Relaxed surfaces of Zr3Ta3N (Fd-3m)

Miller indices refer to the conventional cell with roughly a = 12.7 Å. A slab's termination, or an adsorbate's site, needn't be the most stable one. Unless it was free, the lattice is the bulk crystal's, which may come from another functional.

A (111) slab (8 N, 24 Ta and 24 Zr atoms), relaxed in r2SCAN with the first 21 atoms held:
56
Lattice="8.9261 0 0 -4.463 7.7302 0 0 0 27.8808" pbc="T T F"
Ta 0 0 11.576
Ta 4.463 0 11.576
Ta -2.232 3.865 11.576
N 2.232 3.865 11.576
Ta 6.695 1.288 12.482
Zr 0.587 2.916 12.966
Zr 3.876 2.916 12.966
Zr 2.232 5.764 12.966
Ta 2.232 0.425 13.093
Ta -0.748 5.585 13.093
Ta 5.211 5.585 13.093
Zr 5.05 0.339 14.788
Zr 8.339 0.339 14.788
Zr 6.695 3.187 14.788
N 0 2.577 15.22
N 4.463 2.577 15.22
Ta -2.232 6.442 15.22
N 2.232 6.442 15.22
Zr 2.232 1.966 15.652
Zr 0.587 4.815 15.652
Zr 3.876 4.815 15.652
Zr 0.665 2.961 7.681
Zr 3.798 2.961 7.681
Zr 2.232 5.674 7.681
Ta 6.695 1.288 7.828
N 2.232 1.348 7.978
N 0.051 5.124 7.978
N 4.412 5.124 7.978
Zr -2.232 4.498 8.421
Zr -3.915 7.414 8.421
Zr -0.548 7.414 8.421
Ta -0.77 2.132 9.967
Ta 5.233 2.132 9.967
Ta 2.232 7.331 9.967
Zr 2.232 1.948 10.275
Zr 0.571 4.824 10.275
Zr 3.892 4.824 10.275
Ta -2.232 6.442 10.639
Zr -0.559 2.254 17.417
Zr 5.022 2.254 17.417
Ta -2.232 4.741 17.407
Zr 2.232 7.087 17.417
Ta -3.705 7.292 17.407
Ta -0.758 7.292 17.407
Ta 2.232 3.865 18.024
N 6.695 1.288 18.843
Ta 2.232 1.309 18.903
Ta 0.018 5.143 18.903
Ta 4.445 5.143 18.903
Ta -2.232 6.442 19.853
Zr 5.047 0.337 19.973
Zr 8.342 0.337 19.973
Zr 6.695 3.191 19.973
Ta 0.843 3.064 20.508
Ta 3.62 3.064 20.508
Ta 2.232 5.468 20.508

A (110) slab (12 N, 36 Ta and 36 Zr atoms), relaxed in r2SCAN with the first 34 atoms held:
84
Lattice="8.9261 0 0 0 12.6234 0 0 0 28.2283" pbc="T T F"
Ta 2.232 5.783 11.802
Ta 6.695 6.84 11.802
Zr 5.05 1.578 11.963
Zr 8.339 1.578 11.963
Zr 0.587 11.045 11.963
Zr 3.876 11.045 11.963
Ta 2.232 3.156 12.55
N 6.695 3.156 12.55
N 2.232 9.468 12.55
Ta 6.695 9.468 12.55
Zr 5.05 4.734 13.137
Zr 8.339 4.734 13.137
Zr 0.587 7.89 13.137
Zr 3.876 7.89 13.137
Ta 2.232 0.529 13.298
Ta 6.695 12.095 13.298
Ta 0 0 14.781
Ta 4.463 0 14.781
Zr 6.695 2.408 14.781
Ta 0.748 2.627 14.781
Ta 3.715 2.627 14.781
Zr 2.232 5.564 14.781
N 0 6.312 14.781
N 4.463 6.312 14.781
Zr 6.695 7.06 14.781
Ta 5.211 9.996 14.781
Ta 8.178 9.996 14.781
Zr 2.232 10.215 14.781
Ta 2.232 0.529 16.265
Ta 6.695 12.095 16.265
Zr 5.05 4.734 16.426
Zr 8.339 4.734 16.426
Zr 0.587 7.89 16.426
Zr 3.876 7.89 16.426
Zr 5.052 4.529 7.793
Zr 8.337 4.529 7.793
Zr 0.589 8.094 7.793
Zr 3.874 8.094 7.793
Ta 2.232 2.906 8.089
N 6.695 3.063 8.136
N 2.232 9.56 8.136
Ta 6.695 9.717 8.089
Zr 5.11 1.596 8.824
Zr 8.279 1.596 8.824
Ta 2.232 5.753 8.759
Ta 6.695 6.87 8.759
Zr 0.647 11.027 8.824
Zr 3.816 11.027 8.824
N 0 0 10.242
N 4.463 0 10.242
Ta 0.773 3.636 10.226
Ta 3.69 3.636 10.226
Ta 5.236 8.987 10.226
Ta 8.153 8.987 10.226
Zr 2.232 0.789 10.333
Ta 0 6.312 10.294
Ta 4.463 6.312 10.294
Zr 6.695 11.835 10.333
Zr 6.695 3.941 10.427
Zr 2.232 8.683 10.427
Ta 2.232 3.138 17.132
N 6.695 3.189 17.059
N 2.232 9.434 17.059
Ta 6.695 9.485 17.132
Zr 5.009 1.617 17.575
Zr 8.381 1.617 17.575
Zr 0.545 11.006 17.575
Zr 3.918 11.006 17.575
Ta 2.232 5.761 17.787
Ta 6.695 6.862 17.787
N 0 0 18.969
N 4.463 0 18.969
Zr 6.695 4.125 19.029
Zr 2.232 8.499 19.029
Zr 2.232 0.612 19.164
Ta 0 6.312 19.227
Ta 4.463 6.312 19.227
Zr 6.695 12.012 19.164
Ta 0.871 3.693 19.47
Ta 3.593 3.693 19.47
Ta 5.334 8.931 19.47
Ta 8.056 8.931 19.47
Ta 2.232 5.721 20.644
Ta 6.695 6.902 20.644

A (311) slab (12 N, 36 Ta and 36 Zr atoms), relaxed in r2SCAN with the first 31 atoms held:
84
Lattice="8.9261 0 0 -4.463 14.8022 0 0 0 27.5292" pbc="T T F"
Zr 0.587 11.296 12.191
Zr 3.876 11.296 12.191
Ta 2.232 6.506 12.262
Ta 2.232 0.673 12.417
N 6.695 0.673 12.417
Ta 0 8.074 12.417
Ta 4.463 8.074 12.417
Zr -0.587 4.852 12.643
Zr 5.05 4.852 12.643
Ta -2.232 9.642 12.572
Ta 2.232 9.191 13.528
Zr -2.232 12.43 13.644
Zr 0.587 14.271 13.594
Zr 3.876 14.271 13.594
Ta 0.748 2.466 13.847
Ta 3.715 2.466 13.847
Zr 6.695 2.372 14.045
Ta 2.232 4.71 14.32
N 6.695 4.71 14.32
N 0 12.111 14.32
N 4.463 12.111 14.32
Zr 6.695 7.047 14.595
Ta 0.748 6.954 14.793
Ta 3.715 6.954 14.793
Zr -0.587 9.95 15.046
Zr 5.05 9.95 15.046
Zr 2.232 11.792 14.997
Ta 2.232 0.229 15.112
Zr -0.587 4.568 15.998
Zr 5.05 4.568 15.998
Ta 2.232 14.58 16.069
Ta 2.232 13.756 7.557
Ta -2.232 13.226 8.494
Ta 4.567 0.056 8.607
Ta 8.823 0.056 8.607
Ta 6.695 1.552 8.603
Zr 0.449 3.194 8.615
Zr 4.014 3.194 8.615
Ta 6.695 6.984 8.63
Zr 0.621 11.804 9.041
Zr 3.842 11.804 9.041
Ta 2.232 1.141 9.618
Zr 0.38 6.153 9.927
Zr 4.083 6.153 9.927
Ta -0.795 9.039 9.89
Ta 5.258 9.039 9.89
Zr 6.695 4.273 9.983
Ta -2.232 11.349 10.447
N 0.004 4.003 10.522
N 4.459 4.003 10.522
Zr 2.232 9.192 10.477
N 2.232 11.455 10.526
Zr 2.232 13.848 10.819
Ta -3.686 13.671 10.93
Ta -0.777 13.671 10.93
Zr 2.232 3.688 11.245
Zr 5.057 1.821 11.253
Zr 8.333 1.821 11.253
Ta 6.695 6.905 11.286
Ta -0.071 1.385 16.27
Ta 4.534 1.385 16.27
N -2.232 8.784 16.276
Ta 2.232 8.805 16.281
Zr -0.393 12.932 16.422
Zr 4.856 12.932 16.422
Ta 2.232 2.925 16.465
Zr -0.602 7.59 17.306
Zr 5.065 7.59 17.306
Zr 2.232 5.811 17.358
N -2.232 12.958 17.478
Ta 6.695 2.509 17.633
Zr -2.232 10.648 17.592
Ta 0.802 10.41 17.776
Ta 3.661 10.41 17.776
Zr 2.232 0.34 18.125
N -0.021 5.54 18.111
N 4.484 5.54 18.111
Ta 2.232 12.61 18.065
Zr 6.695 5.27 18.518
Ta 5.392 0.2 18.599
Ta 7.998 0.2 18.599
Zr 0.48 3.45 18.718
Zr 3.983 3.45 18.718
N 2.232 2.361 18.928

A (100) slab (8 N, 24 Ta and 24 Zr atoms), relaxed in r2SCAN:
56
Lattice="8.9261 0 0 0 8.9261 0 0 0 27.6234" pbc="T T F"
Ta 6.695 2.662 7.73
Ta 5.358 0.259 7.969
Ta 8.031 0.259 7.969
N 2.232 6.869 8.544
Zr 2.232 8.895 8.453
Zr 0.47 5.973 9.18
Zr 3.993 5.973 9.18
Zr 0.352 2.757 9.29
Zr 4.111 2.757 9.29
Ta 6.695 7.409 9.727
Ta 6.695 1.527 10.182
Zr 6.695 4.418 10.164
Ta 4.541 8.856 10.584
Ta 8.848 8.856 10.584
N 0.002 4.426 10.714
N 4.461 4.426 10.714
Ta 2.232 7.388 11.041
Ta 2.232 1.432 11.113
Zr 2.232 4.41 11.498
Zr 5.038 6.116 12.246
Zr 8.351 6.116 12.246
Zr 5.027 2.78 12.332
Zr 8.362 2.78 12.332
Zr 6.695 8.908 13.063
Ta 0.77 8.87 13.195
Ta 3.693 8.87 13.195
Ta 2.232 2.18 13.821
Ta 2.232 6.643 13.802
N 6.695 6.662 13.753
N 6.695 2.199 13.871
Ta 0.77 4.407 14.429
Ta 3.693 4.407 14.429
Zr 6.695 4.445 14.56
Zr 5.027 7.243 15.292
Zr 8.362 7.243 15.292
Zr 5.038 1.653 15.378
Zr 8.351 1.653 15.378
Zr 2.232 8.873 16.125
Ta 2.232 5.895 16.511
Ta 2.232 2.925 16.582
N 0.002 8.889 16.909
N 4.461 8.889 16.909
Ta 4.541 4.393 17.04
Ta 8.848 4.393 17.04
Ta 6.695 5.99 17.442
Zr 6.695 8.881 17.459
Ta 6.695 2.946 17.897
Zr 0.352 7.22 18.333
Zr 4.111 7.22 18.333
Zr 0.47 1.51 18.443
Zr 3.993 1.51 18.443
N 2.232 2.406 19.079
Zr 2.232 4.431 19.17
Ta 5.358 4.722 19.654
Ta 8.031 4.722 19.654
Ta 6.695 7.125 19.894

A (531) slab (20 N, 60 Ta and 60 Zr atoms), relaxed in r2SCAN with the first 55 atoms held:
140
Lattice="15.4604 0 0 -2.5767 15.2442 0 0 0 26.3727" pbc="T T F"
Zr 6.781 9.949 11.241
Zr 0.95 4.7 11.549
Zr 11.256 0.94 11.577
Ta 6.01 4.498 11.583
N 1.288 0.218 11.675
N 9.019 0.218 11.675
Ta 0 7.84 11.675
N 7.73 7.84 11.675
Zr -0.95 10.98 11.802
Ta 9.45 11.182 11.767
Zr 4.204 14.74 11.774
Zr 8.68 5.731 12.11
Zr 14.511 0.527 12.335
Ta 13.74 5.811 12.298
Zr 8.408 2.384 12.363
Ta 2.577 7.407 12.471
Ta 12.02 12.485 12.477
Zr 1.899 12.424 12.588
Ta 5.153 2.178 12.742
N 12.884 2.178 12.742
Ta 3.865 9.8 12.742
Ta 11.595 9.8 12.742
Zr 5.831 7.175 12.896
Ta 11.17 7.115 13.008
Ta 5.153 12.193 13.013
Zr 1.899 1.971 13.122
Zr 11.256 3.829 13.149
Ta 9.45 13.788 13.186
Zr -0.95 13.869 13.374
Zr 3.526 4.86 13.71
Ta 13.74 8.418 13.717
Zr 8.68 8.62 13.683
N 1.288 4.138 13.809
N 9.019 4.138 13.809
N 0 11.76 13.809
Ta 7.73 11.76 13.809
Zr 14.511 3.416 13.908
Zr 6.781 14.9 13.936
Ta 1.72 15.102 13.901
Zr 0.95 9.651 14.244
Ta 6.01 9.731 14.432
Zr 6.781 4.447 14.469
Zr 0.678 6.304 14.497
Ta 6.867 1.161 14.611
Ta 10.307 11.326 14.605
Zr 12.206 1.1 14.722
N 5.153 6.098 14.876
Ta 12.884 6.098 14.876
Ta 3.865 13.72 14.876
Ta 11.595 13.72 14.876
Zr 13.561 11.095 15.03
Ta 0 0.869 15.147
Ta 3.44 11.035 15.141
Zr 9.629 5.891 15.255
Zr 3.526 7.749 15.283
Ta 9.496 3.327 7.627
Ta 11.751 4.7 8.135
Zr 11.429 8.157 8.177
Ta 2.412 9.91 8.485
Ta 3.568 1.766 8.602
Ta 11.626 1.906 8.554
Zr 1.902 4.363 8.62
N 10.295 9.757 8.722
Ta 8.684 14.557 8.683
Ta 5.014 4.298 8.778
Ta 9.444 5.902 8.75
Zr 3.188 14.531 8.872
Zr -0.553 9.61 9.038
Zr 8.609 11.165 9.011
Ta 13.698 0.422 9.321
Zr -0.939 5.893 9.357
Ta 7.716 3.958 9.535
Ta 1.672 7.348 9.49
Zr 8.843 0.922 9.586
N 0.017 3.878 9.623
N -1.261 11.654 9.558
Zr 0.944 12.285 9.586
Zr 11.941 10.911 9.792
N 6.558 11.507 9.797
Zr 6.764 6.96 9.898
Ta 5.922 1.862 9.983
Zr 0.889 1.831 10.124
Ta 4.176 8.626 10.182
Zr 4.297 11.788 10.162
Ta 10.297 3.503 10.334
Zr -1.858 13.703 10.32
Ta 11.565 5.908 10.545
Ta 10.279 13.535 10.527
Ta 3.818 5.913 10.59
Zr 9.61 8.491 10.553
N 2.563 13.512 10.565
Zr 13.531 3.187 10.74
Ta 12.913 8.287 10.748
Ta 3.423 3.169 10.854
Zr 7.126 13.343 10.949
Ta 1.707 9.908 11.023
Zr 0.931 15.23 11.051
Ta 4.337 2.453 15.353
Zr 9.321 2.643 15.465
Zr 0.944 12.592 15.672
Zr 11.328 8.727 15.842
N 10.321 0.475 15.947
Zr 6.775 7.303 15.899
Ta 5.967 12.283 15.946
Ta 2.582 0.389 15.99
Zr 1.571 3.534 15.997
Ta 11.986 3.835 16.044
N 1.33 8.008 16.038
N 8.986 8.073 15.951
Zr 8.743 13.583 16.232
Zr -0.908 8.336 16.507
Zr 8.206 10.176 16.469
Zr 4.49 5.053 16.697
N 9.722 11.597 16.7
Ta -1.775 13.599 16.769
Ta 5.224 0.013 16.867
Ta 14.504 5.155 16.89
Zr 8.433 0.003 16.964
Ta 14.126 2.392 16.956
Ta 6.505 2.546 16.991
Ta 5.041 9.826 17.032
N 12.994 9.914 17.014
Zr 1.886 9.817 17.21
Ta 11.284 14.966 17.36
Ta 7.685 4.853 17.459
Zr 1.69 6.278 17.478
Ta 11.981 6.316 17.524
Zr 11.578 11.547 17.459
Zr 11.182 1.502 17.716
Zr 3.418 12.469 17.703
N 2.741 4.413 17.784
Ta 0.806 0.928 17.948
Zr 9.164 7.399 17.917
Zr -0.776 11.116 17.863
N 1.304 11.89 17.99
Ta 10.161 4.389 18.053
Zr 3.495 2.446 18.168
Zr 0.603 13.902 18.46
Ta 8.492 2.407 18.649
Ta 12.829 4.007 18.733

A (511) slab (20 N, 60 Ta and 60 Zr atoms), relaxed in r2SCAN with the first 40 atoms held:
140
Lattice="8.9261 0 0 -4.463 23.1906 0 0 0 27.1468" pbc="T T F"
Zr 2.232 19.1 11.639
Zr 0.587 11.46 11.895
Zr 3.876 11.46 11.895
Ta -2.232 15.885 12.057
N 2.232 7.301 12.359
Ta 6.695 7.301 12.359
N 0 18.896 12.359
N 4.463 18.896 12.359
Ta 2.232 21.907 12.661
Zr 0.587 3.141 12.822
Zr 3.876 3.141 12.822
Zr -2.232 18.692 13.078
Zr 0.587 16.884 13.429
Zr 3.876 16.884 13.429
Ta 6.695 1.572 13.469
Ta -0.748 9.304 13.475
Ta 5.211 9.304 13.475
Zr 2.232 13.946 13.461
Ta 0 0 13.573
Ta 4.463 0 13.573
Ta -2.232 11.595 13.573
N 2.232 11.595 13.573
Zr 0.587 6.307 13.717
Zr 3.876 6.307 13.717
Zr 2.232 9.244 13.686
Ta -0.748 13.886 13.672
Ta 5.211 13.886 13.672
Ta -2.232 21.619 13.678
Zr 6.695 4.498 14.068
Zr 0.587 20.049 14.325
Zr 3.876 20.049 14.325
Ta 2.232 1.284 14.486
N 0 4.295 14.788
N 4.463 4.295 14.788
Ta -2.232 15.89 14.788
N 2.232 15.89 14.788
Ta 6.695 7.305 15.09
Zr 0.587 11.731 15.252
Zr 3.876 11.731 15.252
Zr 2.232 4.091 15.508
Ta 2.205 4.81 7.803
Zr -0.473 9.125 8.198
Zr 4.927 9.118 8.195
Zr 6.694 1.565 8.469
Ta 2.231 7.596 8.455
Ta 0.873 15.301 8.6
Ta 3.59 15.305 8.597
N 4.717 1.265 8.682
Ta 0.142 6.103 8.703
Ta 4.312 6.075 8.674
Ta 2.228 17.727 8.737
Ta 0.779 19.948 8.667
Ta 3.69 19.958 8.665
Zr -0.674 22.624 8.698
Ta 6.705 4.531 8.809
Zr -3.809 22.609 8.782
Zr -0.473 12.215 9.031
Zr 4.937 12.214 9.031
Zr -2.231 19.73 8.969
Zr -2.231 15.398 9.12
Zr 2.231 10.39 9.381
N -2.232 17.499 9.442
Zr 3.863 3.027 9.546
Ta 6.686 7.288 9.499
Zr 0.621 3.058 9.64
Ta 2.242 21.754 9.872
N -0.011 10.266 9.951
N 4.471 10.266 9.95
Ta 2.231 13.283 9.974
N -2.251 21.778 9.976
Zr -0.353 17.716 10.439
Zr 4.814 17.717 10.435
Zr 6.692 10.056 10.734
Ta 5.22 0.684 10.926
Ta 8.172 0.667 10.926
Zr 2.243 5.395 11.031
Zr 0.599 8.243 11.037
Zr 3.866 8.241 11.033
Ta 2.228 16.158 10.997
Ta 6.71 3.025 11.14
Ta 0.045 14.561 11.092
Ta 4.416 14.564 11.091
N 2.235 3 11.164
Ta -0.75 5.32 11.199
Ta 5.231 5.321 11.194
Ta -2.233 13.031 11.161
Zr 2.225 0.598 11.343
Zr -3.959 20.857 11.335
Zr -0.505 20.868 11.323
Zr 4.969 2.339 15.809
Zr 8.421 2.327 15.821
Zr 2.224 22.594 15.807
Ta 0.059 8.587 16.016
Ta 4.403 8.583 16.016
Ta 6.693 10.108 15.959
Ta -0.745 17.864 15.95
Ta 5.223 17.862 15.956
Ta -2.218 20.164 16.007
N 2.234 20.192 15.988
Zr 0.596 14.945 16.116
Zr 3.868 14.948 16.121
Zr 2.243 17.785 16.116
Ta 2.228 7.015 16.178
Ta -3.707 22.508 16.221
Ta -0.752 22.53 16.223
Zr -2.234 13.122 16.441
Zr -0.348 5.476 16.709
Zr 4.808 5.476 16.713
Ta 2.231 9.912 16.965
N 6.679 1.434 17.178
N -0.019 12.878 17.231
N 4.478 12.879 17.232
Ta 2.24 1.441 17.284
Zr 0.617 20.122 17.507
N 6.694 5.769 17.641
Ta -2.241 15.867 17.625
Zr 3.863 20.156 17.603
Zr 2.23 12.739 17.805
Zr 6.693 7.883 18.109
N 6.692 10.129 18.076
Zr 6.697 3.48 18.169
Zr -0.311 10.823 18.243
Zr 4.771 10.826 18.242
Ta -2.224 18.647 18.324
Zr 5.115 0.607 18.369
Zr 8.261 0.574 18.448
Ta 3.705 3.243 18.495
Ta 0.768 3.259 18.496
Ta 2.231 5.413 18.452
Ta 0.125 17.07 18.452
Ta 4.329 17.097 18.482
N 4.704 21.921 18.471
Ta 0.909 7.96 18.669
Ta 3.552 7.957 18.668
Ta 2.23 15.602 18.702
Zr -2.242 21.637 18.673
Zr -0.432 14.01 18.973
Zr 4.888 14.016 18.974
Ta 2.204 18.36 19.337
Ta 2.23 10.221 19.655

A (331) slab (16 N, 48 Ta and 48 Zr atoms), relaxed in r2SCAN with the first 49 atoms held:
112
Lattice="8.9261 0 0 4.463 19.4539 0 0 0 27.6348" pbc="T T F"
Ta 6.695 12.113 11.447
Zr 2.232 5.415 11.501
Ta 11.158 18.599 11.454
Zr 6.695 2.344 12.225
Ta 0.748 2.557 12.175
Ta 3.715 2.557 12.175
Zr 5.05 14.469 12.262
Zr 8.339 14.469 12.262
Zr 3.876 8.056 12.568
Zr 9.513 8.056 12.568
Ta 0 0 12.777
Ta 4.463 0 12.777
N 2.232 9.727 12.777
Ta 6.695 9.727 12.777
Zr 3.876 11.397 12.986
Zr 9.513 11.397 12.986
Zr 5.05 4.985 13.292
Zr 8.339 4.985 13.292
Zr 6.695 17.11 13.33
Ta 9.674 16.897 13.38
Ta 12.641 16.897 13.38
Ta 2.232 0.855 14.1
Ta 6.695 7.341 14.108
Zr 11.158 14.039 14.054
Ta 2.232 3.584 14.225
N 6.695 3.584 14.225
N 4.463 13.311 14.225
N 8.926 13.311 14.225
Ta 11.158 19.28 14.343
Ta 2.232 6.312 14.35
Zr 6.695 12.583 14.397
Zr 2.232 9.511 15.121
Ta 5.211 9.724 15.071
Ta 8.178 9.724 15.071
Zr 5.05 2.182 15.158
Zr 8.339 2.182 15.158
Zr 5.05 15.224 15.464
Zr 8.339 15.224 15.464
Ta 4.463 7.167 15.673
Ta 8.926 7.167 15.673
N 6.695 16.894 15.673
Ta 11.158 16.894 15.673
Zr 5.05 18.565 15.882
Zr 8.339 18.565 15.882
Zr 6.695 4.824 16.226
Zr 3.876 12.152 16.188
Zr 9.513 12.152 16.188
Ta 3.715 4.61 16.276
Ta 9.674 4.61 16.276
Zr 3.85 9.992 7.842
Zr 9.539 9.992 7.842
Ta 11.158 12.406 8.275
N 2.232 8.641 8.512
Ta 6.695 8.566 8.459
Ta 6.695 11.387 8.503
Zr 11.158 17.333 8.852
Ta 3.67 14.807 9.177
Ta 9.719 14.807 9.177
Zr 3.817 7.368 9.501
Zr 9.572 7.368 9.501
Zr 6.695 14.551 9.541
Zr 5.042 1.114 9.921
Zr 8.347 1.114 9.921
N 6.695 2.645 9.885
Ta 2.232 2.807 9.885
Ta 4.473 12.276 9.88
Ta 8.916 12.276 9.88
Zr 5.096 4.229 10.236
Zr 8.293 4.229 10.236
Ta 5.228 9.682 10.41
Ta 8.161 9.682 10.41
Zr 11.158 10.019 10.542
Zr 4.975 17.149 10.588
Zr 8.414 17.149 10.588
Ta 2.232 0.255 11.121
Zr 6.695 6.925 11.144
Ta 11.158 13.113 11.136
N 4.464 6.123 11.236
N 8.925 6.123 11.236
Ta 11.158 15.788 11.334
N 6.695 15.864 11.31
Zr 2.232 1.77 16.938
Ta 11.158 14.55 17.019
N 4.53 1.058 17.098
N 8.859 1.058 17.098
Zr 6.695 0.352 17.19
Ta 6.695 8.046 17.171
Ta 6.695 10.846 17.188
N 11.158 10.79 17.201
Ta 2.232 6.858 17.311
Ta 6.695 13.537 17.255
Zr 6.695 16.489 17.829
Zr 3.941 9.365 17.934
Zr 9.448 9.365 17.934
Ta 9.802 16.982 18.118
Ta 12.513 16.982 18.118
Zr 5.097 2.882 18.192
Zr 8.292 2.882 18.192
Ta 4.463 14.397 18.536
Ta 8.926 14.397 18.536
Ta 2.232 4.359 18.573
N 6.695 4.486 18.571
Zr 5.002 6.027 18.621
Zr 8.388 6.027 18.621
Zr 11.158 12.171 18.868
N 5.261 8.046 19.066
N 8.128 8.046 19.066
Ta 5.343 11.97 19.375
Ta 8.046 11.97 19.375
Zr 6.695 9.207 19.849
Ta 11.158 15.318 19.767
Ta 6.695 14.228 20.065

A (221) slab (20 N, 60 Ta and 60 Zr atoms), relaxed in r2SCAN with the first 64 atoms held:
140
Lattice="8.9261 0 0 0 26.7782 0 0 0 27.6507" pbc="T T F"
Zr 5.05 2.427 11.735
Zr 8.339 2.427 11.735
Ta 0 7.438 11.708
Ta 4.463 7.438 11.708
Zr 0.587 12.45 11.68
Zr 3.876 12.45 11.68
N 0 20.827 11.708
N 4.463 20.827 11.708
Zr 2.232 20.122 11.957
Ta 2.232 14.881 12.236
Zr 6.695 5.168 12.51
Ta 0.748 4.961 12.584
Ta 3.715 4.961 12.584
Ta 6.695 13.884 12.589
Zr 0.587 22.863 12.732
Zr 3.876 22.863 12.732
N 2.232 11.158 12.76
Ta 6.695 11.158 12.76
N 2.232 24.547 12.76
Ta 6.695 24.547 12.76
Zr 0.587 26.23 12.787
Zr 3.876 26.23 12.787
Ta 6.695 8.431 12.931
Ta 0.748 17.354 12.936
Ta 3.715 17.354 12.936
Zr 6.695 17.147 13.009
Ta 2.232 7.435 13.283
Zr 2.232 2.193 13.562
N 0 1.488 13.812
N 4.463 1.488 13.812
Zr 0.587 9.866 13.839
Zr 3.876 9.866 13.839
Ta 0 14.877 13.812
Ta 4.463 14.877 13.812
Zr 5.05 19.888 13.784
Zr 8.339 19.888 13.784
Zr 6.695 0.783 14.061
Ta 6.695 22.319 14.34
Zr 2.232 12.607 14.614
Ta 5.211 12.4 14.687
Ta 8.178 12.4 14.687
Ta 2.232 21.322 14.693
Zr 5.05 3.524 14.836
Zr 8.339 3.524 14.836
Ta 2.232 5.207 14.864
N 6.695 5.207 14.864
Zr 5.05 6.89 14.891
Zr 8.339 6.89 14.891
Ta 2.232 18.596 14.864
N 6.695 18.596 14.864
Ta 2.232 15.87 15.034
Ta 5.211 24.792 15.04
Ta 8.178 24.792 15.04
Zr 2.232 24.585 15.113
Ta 6.695 14.873 15.387
Zr 6.695 9.631 15.666
Zr 0.587 0.548 15.888
Zr 3.876 0.548 15.888
N 0 8.926 15.916
N 4.463 8.926 15.916
Zr 5.05 17.304 15.943
Zr 8.339 17.304 15.943
Ta 0 22.315 15.916
Ta 4.463 22.315 15.916
Zr 2.275 4.802 7.833
Ta 2.235 0 8.115
N 1.157 6.317 8.48
Ta 6.612 9.908 8.464
Ta 6.702 25.701 8.516
Ta 0.861 2.31 8.584
Ta 3.678 2.29 8.625
N 2.195 9.829 8.582
Zr 0.508 8.288 8.698
Zr 3.842 8.355 8.717
Zr 0.636 11.479 8.767
Zr 3.797 11.472 8.766
Zr 6.713 2.124 9.067
Zr 2.23 14.091 9.512
N 0.035 13.449 9.631
N 4.421 13.444 9.627
Zr 8.445 4.996 9.687
Ta 0.009 26.725 9.658
Ta 4.467 26.706 9.656
Zr 4.995 4.92 9.776
Zr 6.674 12.68 9.895
Ta 6.643 7.55 10.007
Ta 8.046 24.195 10.339
Ta 2.227 6.432 10.362
Ta 5.35 24.189 10.351
Ta 2.259 3.632 10.614
N 6.711 3.711 10.584
Zr 2.232 24.712 10.573
Ta 8.12 9.965 10.739
Zr 5.012 15.454 10.706
Zr 8.367 15.454 10.696
Ta 2.23 17.13 10.652
N 6.695 17.193 10.689
Ta 2.243 0.944 10.829
Ta 5.198 9.963 10.754
Zr 5.102 18.799 10.834
Zr 8.29 18.805 10.833
Zr 2.215 9.706 11.027
Ta 6.699 26.74 11.164
Zr 6.693 21.457 11.546
Zr 2.233 8.163 16.161
Ta 2.234 2.995 16.525
Zr 6.701 20.073 16.5
Zr 0.636 10.911 16.781
Zr 3.833 10.923 16.777
Zr 3.9 14.028 16.781
Zr 0.502 14.062 16.819
Ta 3.695 19.9 16.807
Ta 6.697 1.954 16.852
Ta 0.834 19.9 16.869
Ta 6.661 12.395 16.977
N 2.223 12.54 16.971
N 1.107 16.023 16.992
N 2.23 26.039 16.964
Ta 6.692 26.024 16.993
Zr 6.697 5.147 17.112
Ta 0.762 5.512 17.214
Ta 3.704 5.514 17.216
Ta 6.688 23.282 17.203
Ta 2.199 22.243 17.579
Zr 2.261 17.467 17.699
Zr 5.115 7.918 17.84
Zr 8.279 7.915 17.843
Zr 0.575 24.8 17.799
Zr 3.882 24.793 17.803
Ta 0.001 2.979 18.038
Ta 4.468 2.98 18.037
Zr 2.236 0.767 18.593
Ta 5.303 0.529 19.008
Ta 8.086 0.527 19.005
N 6.698 6.752 18.973
Ta 2.232 6.87 19.015
Ta 2.236 4.068 19.305
Ta 6.698 2.944 19.615
Zr 5.071 5.497 19.787
Zr 8.324 5.496 19.787
